Relaxed structures: Im-3m Cs(110) on Pnma IrSi(010)

4 cells of Cs(110) on 3 of IrSi(010), with [001] along [001]; the film is strained by +1.4% and −4.8% in the plane and +2.1% along its normal. The learned potential PET-MAD placed the film on the substrate, for up to three pairs of terminations. DFT then relaxed up to 6 Å on each side of the interface, with the rest of the substrate held and the rest of the film rigid, and the same atoms of each slab alone.

The interface (Cs12Ir48Si48), relaxed in r2SCAN+rVV10:
108
Lattice="0 6.2437 0 -16.5873 0 0 0 0 38.4" pbc="T T F"
Si -15.552 3.378 7.503
Si -10.023 3.378 7.503
Si -4.493 3.378 7.503
Si -12.788 5.994 7.502
Si -7.259 5.994 7.502
Si -1.73 5.994 7.502
Ir -16.498 1.271 7.627
Ir -10.969 1.271 7.627
Ir -5.439 1.271 7.627
Ir -13.733 1.856 7.62
Ir -8.204 1.856 7.62
Ir -2.675 1.856 7.62
Ir -13.802 4.443 8.924
Ir -8.273 4.443 8.924
Ir -2.744 4.443 8.924
Ir -16.567 4.923 8.925
Ir -11.038 4.923 8.925
Ir -5.508 4.923 8.925
Si -14.826 0.394 9.043
Si -9.297 0.394 9.043
Si -3.768 0.394 9.043
Si -12.066 2.734 9.047
Si -6.537 2.734 9.047
Si -1.008 2.734 9.047
Ir -11.07 1.284 10.704
Ir -5.541 1.284 10.704
Ir -0.012 1.284 10.704
Ir -13.836 1.839 10.706
Ir -8.307 1.839 10.706
Ir -2.778 1.839 10.706
Si -15.579 3.557 10.673
Si -10.05 3.557 10.673
Si -4.521 3.557 10.673
Si -12.815 5.809 10.673
Si -7.286 5.809 10.673
Si -1.757 5.809 10.673
Si -14.826 0.397 12.311
Si -9.296 0.397 12.311
Si -3.767 0.397 12.311
Si -12.061 2.725 12.311
Si -6.532 2.725 12.311
Si -1.003 2.725 12.311
Ir -13.839 4.4 12.311
Ir -8.31 4.4 12.311
Ir -2.781 4.4 12.311
Ir -11.075 4.966 12.311
Ir -5.546 4.966 12.311
Ir -0.017 4.966 12.311
Ir -11.071 1.278 13.928
Ir -5.543 1.272 13.914
Ir -0.015 1.279 13.927
Ir -13.837 1.849 13.917
Ir -8.308 1.842 13.93
Ir -2.778 1.844 13.93
Si -15.609 3.519 13.944
Si -10.073 3.52 13.947
Si -4.546 3.514 13.941
Si -7.316 5.846 13.944
Si -1.779 5.846 13.947
Si -12.84 5.851 13.942
Ir -13.847 4.388 15.548
Ir -5.554 4.978 15.547
Si -14.845 0.435 15.569
Si -9.307 0.418 15.574
Si -3.798 0.409 15.559
Si -12.092 2.711 15.559
Si -6.551 2.687 15.569
Si -1.013 2.702 15.574
Ir -8.308 4.384 15.559
Ir -2.782 4.386 15.555
Ir -11.076 4.979 15.554
Ir -0.014 4.981 15.558
Si -15.623 3.533 17.22
Si -10.059 3.501 17.181
Si -4.57 3.504 17.168
Si -7.329 5.833 17.22
Si -12.864 5.861 17.169
Si -1.765 5.864 17.181
Ir -11.109 1.308 17.275
Ir -5.587 1.316 17.343
Ir -0.046 1.313 17.336
Ir -13.881 1.806 17.344
Ir -8.339 1.808 17.334
Ir -2.815 1.813 17.275
Ir -2.889 4.395 18.582
Ir -11.182 4.97 18.582
Si -14.882 0.202 18.713
Si -9.39 0.271 18.734
Si -3.799 0.286 18.749
Si -12.093 2.836 18.748
Si -6.588 2.92 18.712
Si -1.097 2.85 18.734
Ir -13.916 4.37 18.652
Ir -8.437 4.401 18.709
Ir -5.622 4.995 18.65
Ir -0.143 4.964 18.71
Cs -6.862 0.565 21.295
Cs -15.156 2.559 21.297
Cs -2.955 4.304 21.803
Cs -11.259 5.074 21.802
Cs -11.228 1.582 26.217
Cs -2.934 1.582 26.217
Cs -15.375 4.704 26.217
Cs -7.081 4.704 26.217
Cs -15.373 1.581 30.66
Cs -7.08 1.581 30.66
Cs -11.227 4.702 30.66
Cs -2.933 4.702 30.66

The strained slab of Im-3m Cs(110) alone (Cs12), relaxed in r2SCAN+rVV10:
12
Lattice="0 6.2437 0 -16.5873 0 0 0 0 22.4" pbc="T T F"
Cs -15.514 1.641 6.782
Cs -7.24 1.639 6.79
Cs -3.069 4.746 6.756
Cs -11.364 4.75 6.789
Cs -11.251 1.593 11.2
Cs -2.957 1.593 11.2
Cs -15.398 4.715 11.2
Cs -7.104 4.715 11.2
Cs -15.397 1.591 15.643
Cs -7.103 1.591 15.643
Cs -11.25 4.713 15.643
Cs -2.956 4.713 15.643
